Relaxed crystal structures

SiC (P3m1), relaxed in r2SCAN:
{"group": "P3m1", "cell": {"a": 3.079, "c": 35.243}, "sites": [["Si", "1a", 0, 0, 0], ["Si", "1a", 0, 0, 0.143], ["Si", "1a", 0, 0, 0.3572], ["Si", "1a", 0, 0, 0.5714], ["Si", "1a", 0, 0, 0.7143], ["Si", "1b", "1/3", "2/3", 0.0715], ["Si", "1b", "1/3", "2/3", 0.2857], ["Si", "1b", "1/3", "2/3", 0.4286], ["Si", "1b", "1/3", "2/3", 0.6429], ["Si", "1b", "1/3", "2/3", 0.8572], ["Si", "1c", "2/3", "1/3", 0.2143], ["Si", "1c", "2/3", "1/3", 0.5], ["Si", "1c", "2/3", "1/3", 0.7857], ["Si", "1c", "2/3", "1/3", 0.9286], ["C", "1a", 0, 0, 0.0536], ["C", "1a", 0, 0, 0.1965], ["C", "1a", 0, 0, 0.4109], ["C", "1a", 0, 0, 0.6249], ["C", "1a", 0, 0, 0.7679], ["C", "1b", "1/3", "2/3", 0.1252], ["C", "1b", "1/3", "2/3", 0.3392], ["C", "1b", "1/3", "2/3", 0.4822], ["C", "1b", "1/3", "2/3", 0.6966], ["C", "1b", "1/3", "2/3", 0.9109], ["C", "1c", "2/3", "1/3", 0.2679], ["C", "1c", "2/3", "1/3", 0.5536], ["C", "1c", "2/3", "1/3", 0.8392], ["C", "1c", "2/3", "1/3", 0.9822]]}
